Relaxed structures from a DFT study of InMe3 adsorbed on bare α-MoO3(010)

They can include metastable forms and reference structures, such as a clean host or a free molecule. Learned potentials proposed many of the starting structures, and made any amorphous part.

A slab (C3H9InMo18O54), relaxed in r2SCAN+rVV10 with the first 27 atoms held:
85
Lattice="11.0355 0 0 0 11.7096 0 0 0 27" pbc="T T F"
O 2.753 3.767 5
O 6.432 3.767 5
O 10.111 3.767 5
O 2.753 7.671 5
O 6.432 7.671 5
O 10.111 7.671 5
O 2.753 11.574 5
O 6.432 11.574 5
O 10.111 11.574 5
Mo 2.754 3.602 6.657
Mo 6.432 3.602 6.657
Mo 10.111 3.602 6.657
Mo 2.754 7.505 6.657
Mo 6.432 7.505 6.657
Mo 10.111 7.505 6.657
Mo 2.754 11.409 6.657
Mo 6.432 11.409 6.657
Mo 10.111 11.409 6.657
O 2.754 1.868 6.876
O 6.432 1.868 6.876
O 10.111 1.868 6.876
O 2.754 5.771 6.876
O 6.432 5.771 6.876
O 10.111 5.771 6.876
O 2.754 9.674 6.876
O 6.432 9.674 6.876
O 10.111 9.674 6.876
O 0.915 0.003 7.214
O 0.915 3.892 7.202
O 4.591 3.896 7.192
O 8.274 3.896 7.192
O 0.915 7.803 7.188
O 4.593 7.803 7.191
O 8.271 7.803 7.19
O 4.591 11.706 7.191
O 8.274 11.706 7.191
O 6.432 0.002 9.02
O 2.751 3.897 9.042
O 6.432 3.897 9.018
O 10.113 3.897 9.04
O 2.754 7.804 9.024
O 6.432 7.802 9.028
O 10.111 7.805 9.024
O 2.75 11.705 9.024
O 10.114 11.705 9.024
O 0.914 5.939 9.325
O 4.59 5.929 9.339
O 8.275 5.929 9.339
O 0.915 9.827 9.321
O 4.592 9.829 9.334
O 8.272 9.829 9.334
O 0.915 2.012 9.406
O 4.588 2.022 9.364
O 8.276 2.022 9.363
Mo 0.914 0.272 9.545
Mo 4.596 0.279 9.567
Mo 8.269 0.279 9.566
Mo 0.914 4.206 9.571
Mo 4.598 4.19 9.571
Mo 8.267 4.19 9.57
Mo 0.914 8.091 9.561
Mo 4.593 8.091 9.565
Mo 8.272 8.091 9.564
O 0.914 0.05 11.226
O 4.609 0.097 11.223
O 8.255 0.097 11.223
O 4.631 4.047 11.23
O 8.235 4.045 11.23
O 0.913 4.081 11.233
O 0.914 7.945 11.222
O 4.588 7.938 11.225
O 8.276 7.939 11.224
H 2.79 2.186 11.957
H 10.071 2.184 11.962
C 2.719 2.07 13.038
C 10.141 2.065 13.043
H 9.261 1.542 13.415
H 3.602 1.556 13.413
In 0.916 0.889 13.458
H 10.233 3.049 13.5
H 2.623 3.057 13.489
H 0.013 10.125 14.169
H 1.787 10.122 14.212
C 0.894 10.694 14.466
H 0.868 10.831 15.547

A slab (C3H9InMo18O54), relaxed in r2SCAN+rVV10 with the first 27 atoms held:
85
Lattice="11.0355 0 0 0 11.7096 0 0 0 27" pbc="T T F"
O 2.753 3.767 5
O 6.432 3.767 5
O 10.111 3.767 5
O 2.753 7.671 5
O 6.432 7.671 5
O 10.111 7.671 5
O 2.753 11.574 5
O 6.432 11.574 5
O 10.111 11.574 5
Mo 2.754 3.602 6.657
Mo 6.432 3.602 6.657
Mo 10.111 3.602 6.657
Mo 2.754 7.505 6.657
Mo 6.432 7.505 6.657
Mo 10.111 7.505 6.657
Mo 2.754 11.409 6.657
Mo 6.432 11.409 6.657
Mo 10.111 11.409 6.657
O 2.754 1.868 6.876
O 6.432 1.868 6.876
O 10.111 1.868 6.876
O 2.754 5.771 6.876
O 6.432 5.771 6.876
O 10.111 5.771 6.876
O 2.754 9.674 6.876
O 6.432 9.674 6.876
O 10.111 9.674 6.876
O 0.915 3.899 7.192
O 4.593 3.9 7.19
O 8.272 3.899 7.189
O 0.914 7.805 7.198
O 4.591 7.804 7.191
O 8.273 7.804 7.193
O 0.915 11.706 7.216
O 4.591 11.702 7.191
O 8.274 11.701 7.191
O 6.432 0.001 9.033
O 2.751 3.901 9.021
O 6.432 3.895 9.026
O 10.114 3.901 9.02
O 2.756 7.807 9.033
O 6.431 7.808 9.009
O 10.109 7.807 9.037
O 2.749 11.701 9.028
O 10.115 11.701 9.029
O 0.915 2.023 9.327
O 4.585 2.023 9.328
O 8.279 2.023 9.323
O 0.915 5.931 9.335
O 4.595 5.923 9.34
O 8.269 5.922 9.338
O 0.915 9.829 9.382
O 4.59 9.836 9.371
O 8.274 9.836 9.376
Mo 0.914 0.293 9.536
Mo 4.595 0.286 9.572
Mo 8.269 0.287 9.572
Mo 0.914 4.195 9.556
Mo 4.593 4.185 9.562
Mo 8.272 4.184 9.561
Mo 0.915 8.085 9.573
Mo 4.597 8.09 9.568
Mo 8.266 8.089 9.569
O 0.913 0.147 11.225
O 4.597 0.157 11.234
O 8.265 0.164 11.234
O 0.914 4.023 11.215
O 4.588 4.021 11.221
O 8.277 4.021 11.22
O 0.922 7.891 11.229
O 4.627 7.906 11.224
O 8.229 7.899 11.223
H 9.978 9.841 11.938
H 2.876 9.837 12.024
C 10.113 9.832 13.02
C 2.71 9.86 13.101
H 10.252 8.807 13.355
H 2.583 8.843 13.466
H 9.244 10.286 13.495
In 0.875 11.018 13.452
H 3.554 10.348 13.586
H 1.714 1.822 14.112
H 10.976 1.779 14.157
C 0.848 1.236 14.421
H 0.88 1.12 15.505

A slab (C3H9InMo18O54), relaxed in r2SCAN+rVV10 with the first 27 atoms held:
85
Lattice="11.0355 0 0 0 11.7096 0 0 0 27" pbc="T T F"
O 2.753 3.767 5
O 6.432 3.767 5
O 10.111 3.767 5
O 2.753 7.671 5
O 6.432 7.671 5
O 10.111 7.671 5
O 2.753 11.574 5
O 6.432 11.574 5
O 10.111 11.574 5
Mo 2.754 3.602 6.657
Mo 6.432 3.602 6.657
Mo 10.111 3.602 6.657
Mo 2.754 7.505 6.657
Mo 6.432 7.505 6.657
Mo 10.111 7.505 6.657
Mo 2.754 11.409 6.657
Mo 6.432 11.409 6.657
Mo 10.111 11.409 6.657
O 2.754 1.868 6.876
O 6.432 1.868 6.876
O 10.111 1.868 6.876
O 2.754 5.771 6.876
O 6.432 5.771 6.876
O 10.111 5.771 6.876
O 2.754 9.674 6.876
O 6.432 9.674 6.876
O 10.111 9.674 6.876
O 0.915 -0.001 7.198
O 0.915 3.899 7.217
O 4.591 3.894 7.191
O 8.274 3.895 7.191
O 0.915 7.802 7.192
O 4.593 7.803 7.19
O 8.272 7.802 7.19
O 4.591 11.708 7.193
O 8.273 11.708 7.19
O 2.755 0.001 9.04
O 6.433 0.002 9.008
O 10.108 0 9.031
O 2.749 3.894 9.031
O 6.433 3.904 9.033
O 10.116 3.894 9.028
O 2.751 7.804 9.02
O 6.433 7.798 9.026
O 10.113 7.804 9.021
O 0.914 5.927 9.325
O 4.586 5.927 9.323
O 8.279 5.926 9.328
O 0.914 9.833 9.334
O 4.595 9.825 9.337
O 8.27 9.826 9.339
O 0.914 2.022 9.386
O 4.591 2.03 9.379
O 8.275 2.03 9.371
Mo 0.914 4.197 9.537
Mo 0.913 0.278 9.574
Mo 4.599 0.283 9.57
Mo 8.268 0.284 9.568
Mo 4.596 4.19 9.573
Mo 8.27 4.189 9.572
Mo 0.914 8.098 9.556
Mo 4.593 8.088 9.561
Mo 8.272 8.088 9.562
O 0.901 0.08 11.229
O 4.64 0.091 11.224
O 8.239 0.098 11.223
O 0.912 4.054 11.226
O 4.602 4.069 11.235
O 8.268 4.06 11.234
O 0.915 7.926 11.214
O 4.587 7.924 11.22
O 8.277 7.925 11.221
H 2.864 2.028 11.893
H 9.981 2.037 12.029
C 2.754 2.017 12.977
C 10.157 2.052 13.104
H 2.624 0.991 13.315
H 3.631 2.473 13.434
In 0.961 3.2 13.448
H 10.283 1.031 13.46
H 9.317 2.537 13.6
H 1.923 5.661 14.146
H 0.15 5.704 14.177
C 1.027 5.114 14.441
H 1.042 4.983 15.524

A slab (C3H9InMo18O54), relaxed in r2SCAN+rVV10 with the first 27 atoms held:
85
Lattice="11.0355 0 0 0 11.7096 0 0 0 27" pbc="T T F"
O 2.753 3.767 5
O 6.432 3.767 5
O 10.111 3.767 5
O 2.753 7.671 5
O 6.432 7.671 5
O 10.111 7.671 5
O 2.753 11.574 5
O 6.432 11.574 5
O 10.111 11.574 5
Mo 2.754 3.602 6.657
Mo 6.432 3.602 6.657
Mo 10.111 3.602 6.657
Mo 2.754 7.505 6.657
Mo 6.432 7.505 6.657
Mo 10.111 7.505 6.657
Mo 2.754 11.409 6.657
Mo 6.432 11.409 6.657
Mo 10.111 11.409 6.657
O 2.754 1.868 6.876
O 6.432 1.868 6.876
O 10.111 1.868 6.876
O 2.754 5.771 6.876
O 6.432 5.771 6.876
O 10.111 5.771 6.876
O 2.754 9.674 6.876
O 6.432 9.674 6.876
O 10.111 9.674 6.876
O 4.593 0.004 7.214
O 0.917 3.896 7.192
O 4.593 3.893 7.202
O 8.27 3.896 7.192
O 0.915 7.803 7.191
O 4.593 7.803 7.188
O 8.272 7.803 7.19
O 0.917 11.706 7.192
O 8.269 11.706 7.191
O 10.111 0.002 9.019
O 2.756 3.897 9.042
O 6.43 3.897 9.041
O 10.111 3.897 9.018
O 2.754 7.804 9.025
O 6.432 7.804 9.024
O 10.111 7.802 9.028
O 2.757 11.705 9.024
O 6.429 11.705 9.023
O 0.918 5.928 9.339
O 4.593 5.939 9.325
O 8.268 5.928 9.339
O 0.915 9.829 9.334
O 4.593 9.827 9.321
O 8.271 9.829 9.334
O 0.919 2.021 9.364
O 4.593 2.012 9.407
O 8.267 2.022 9.363
Mo 4.593 0.271 9.545
Mo 0.912 0.278 9.566
Mo 8.274 0.279 9.566
Mo 0.91 4.19 9.571
Mo 4.593 4.206 9.571
Mo 8.276 4.19 9.57
Mo 0.915 8.09 9.565
Mo 4.593 8.091 9.562
Mo 8.271 8.09 9.564
O 4.595 0.049 11.226
O 0.897 0.096 11.223
O 8.287 0.097 11.223
O 0.877 4.046 11.23
O 8.308 4.046 11.23
O 4.595 4.082 11.233
O 0.919 7.938 11.224
O 4.593 7.946 11.223
O 8.267 7.938 11.224
H 2.72 2.184 11.949
H 6.469 2.189 11.971
C 2.785 2.067 13.031
C 6.397 2.064 13.051
H 7.277 1.541 13.422
H 1.901 1.55 13.399
In 4.587 0.885 13.458
H 6.303 3.046 13.512
H 2.878 3.052 13.484
H 3.7 10.117 14.185
H 5.474 10.117 14.183
C 4.588 10.687 14.461
H 4.589 10.82 15.544

A slab (C3H9InMo18O54), relaxed in r2SCAN+rVV10 with the first 27 atoms held:
85
Lattice="11.0355 0 0 0 11.7096 0 0 0 27" pbc="T T F"
O 2.753 3.767 5
O 6.432 3.767 5
O 10.111 3.767 5
O 2.753 7.671 5
O 6.432 7.671 5
O 10.111 7.671 5
O 2.753 11.574 5
O 6.432 11.574 5
O 10.111 11.574 5
Mo 2.754 3.602 6.657
Mo 6.432 3.602 6.657
Mo 10.111 3.602 6.657
Mo 2.754 7.505 6.657
Mo 6.432 7.505 6.657
Mo 10.111 7.505 6.657
Mo 2.754 11.409 6.657
Mo 6.432 11.409 6.657
Mo 10.111 11.409 6.657
O 2.754 1.868 6.876
O 6.432 1.868 6.876
O 10.111 1.868 6.876
O 2.754 5.771 6.876
O 6.432 5.771 6.876
O 10.111 5.771 6.876
O 2.754 9.674 6.876
O 6.432 9.674 6.876
O 10.111 9.674 6.876
O 0.915 3.892 7.214
O 4.586 3.897 7.173
O 8.278 3.897 7.172
O 4.584 7.799 7.166
O 8.283 7.799 7.171
O 4.584 11.694 7.178
O 8.28 11.693 7.178
O 0.914 7.79 7.289
O 0.914 11.673 7.264
O 2.752 0.01 9.016
O 6.431 0.011 9
O 10.11 0.011 9.018
O 6.431 3.92 8.991
O 2.761 3.961 9.024
O 10.103 3.962 9.025
O 2.762 7.804 8.972
O 6.431 7.841 9.005
O 10.109 7.802 8.999
O 4.596 2.014 9.342
O 8.268 2.014 9.338
O 4.618 5.934 9.338
O 8.245 5.933 9.337
O 0.913 1.971 9.425
O 4.594 9.811 9.381
O 8.272 9.811 9.388
Mo 0.913 0.171 9.542
O 0.916 5.961 9.548
Mo 0.92 7.88 9.469
O 0.909 9.695 9.504
Mo 4.595 0.253 9.564
Mo 8.267 0.254 9.565
Mo 0.914 4 9.619
Mo 4.59 4.159 9.561
Mo 8.272 4.159 9.56
Mo 4.595 8.036 9.561
Mo 8.268 8.034 9.567
O 4.586 0.138 11.232
O 8.272 0.145 11.233
O 4.566 4.032 11.227
O 8.29 4.028 11.225
O 4.539 7.873 11.227
O 8.3 7.868 11.231
O 0.917 3.907 11.28
O 0.921 11.693 11.254
O 1.024 7.942 11.38
H 2.105 6.268 11.965
H 0.335 6.154 12.178
C 1.202 6.809 12.247
H 9.349 9.91 12.225
H 3.61 9.762 12.384
In 0.95 9.96 12.708
C 9.92 9.825 13.144
H 1.308 7.179 13.269
C 2.996 9.983 13.252
H 9.699 8.869 13.616
H 3.249 10.975 13.622
H 9.64 10.642 13.809
H 3.185 9.238 14.025

A slab (C3H9InMo18O54), relaxed in r2SCAN+rVV10 with the first 27 atoms held:
85
Lattice="11.0355 0 0 0 11.7096 0 0 0 27" pbc="T T F"
O 2.753 3.767 5
O 6.432 3.767 5
O 10.111 3.767 5
O 2.753 7.671 5
O 6.432 7.671 5
O 10.111 7.671 5
O 2.753 11.574 5
O 6.432 11.574 5
O 10.111 11.574 5
Mo 2.754 3.602 6.657
Mo 6.432 3.602 6.657
Mo 10.111 3.602 6.657
Mo 2.754 7.505 6.657
Mo 6.432 7.505 6.657
Mo 10.111 7.505 6.657
Mo 2.754 11.409 6.657
Mo 6.432 11.409 6.657
Mo 10.111 11.409 6.657
O 2.754 1.868 6.876
O 6.432 1.868 6.876
O 10.111 1.868 6.876
O 2.754 5.771 6.876
O 6.432 5.771 6.876
O 10.111 5.771 6.876
O 2.754 9.674 6.876
O 6.432 9.674 6.876
O 10.111 9.674 6.876
O 4.581 3.883 7.171
O 8.284 3.882 7.173
O 0.915 7.772 7.222
O 4.586 7.796 7.175
O 8.279 7.796 7.174
O 4.582 11.703 7.174
O 8.283 11.703 7.174
O 0.914 3.884 7.295
O 0.915 11.7 7.259
O 2.751 0 9.024
O 6.432 0.013 8.993
O 10.113 -0.001 9.025
O 2.762 3.903 9.002
O 6.432 3.888 9.007
O 10.105 3.904 9.013
O 2.762 7.772 9.036
O 6.432 7.821 8.989
O 10.103 7.772 9.037
O 4.623 5.889 9.335
O 8.241 5.891 9.333
O 4.593 9.812 9.342
O 8.271 9.811 9.339
O 4.595 1.994 9.385
O 8.27 1.994 9.39
O 0.914 9.756 9.422
O 0.913 2.033 9.476
Mo 0.916 3.838 9.47
O 0.916 5.774 9.546
Mo 0.914 11.545 9.54
Mo 4.597 0.215 9.57
Mo 8.267 0.214 9.57
Mo 4.599 4.132 9.566
Mo 8.264 4.134 9.567
Mo 0.914 7.702 9.622
Mo 4.59 8.039 9.56
Mo 8.274 8.039 9.559
O 4.595 0.047 11.233
O 8.267 0.042 11.232
O 0.918 0.083 11.247
O 4.55 4.024 11.236
O 8.301 4.03 11.238
O 4.58 7.887 11.224
O 8.282 7.889 11.223
O 0.917 7.87 11.278
O 0.95 3.816 11.373
H 1.9 5.536 12.039
H 0.116 5.563 12.117
H 9.336 2.143 12.29
C 1.006 4.951 12.252
H 3.557 2.184 12.381
In 0.924 1.78 12.723
C 2.976 1.851 13.237
C 9.898 1.897 13.187
H 1.049 4.583 13.279
H 3.307 0.855 13.526
H 9.559 0.934 13.565
H 9.731 2.671 13.935
H 3.125 2.546 14.063

The free adsorbate (C3H9In), relaxed in r2SCAN+rVV10:
13
C3H9In
In -0.002 -0.023 0.013
C -1.861 0.996 -0.445
H -2.003 1.019 -1.528
H -1.821 2.03 -0.1
H -2.724 0.505 0.003
C -0.004 -2.006 0.888
H -0.906 -2.556 0.623
H 0.028 -1.917 1.976
H 0.87 -2.578 0.575
C 1.863 0.992 -0.431
H 2.025 0.995 -1.511
H 1.816 2.032 -0.105
H 2.718 0.51 0.042
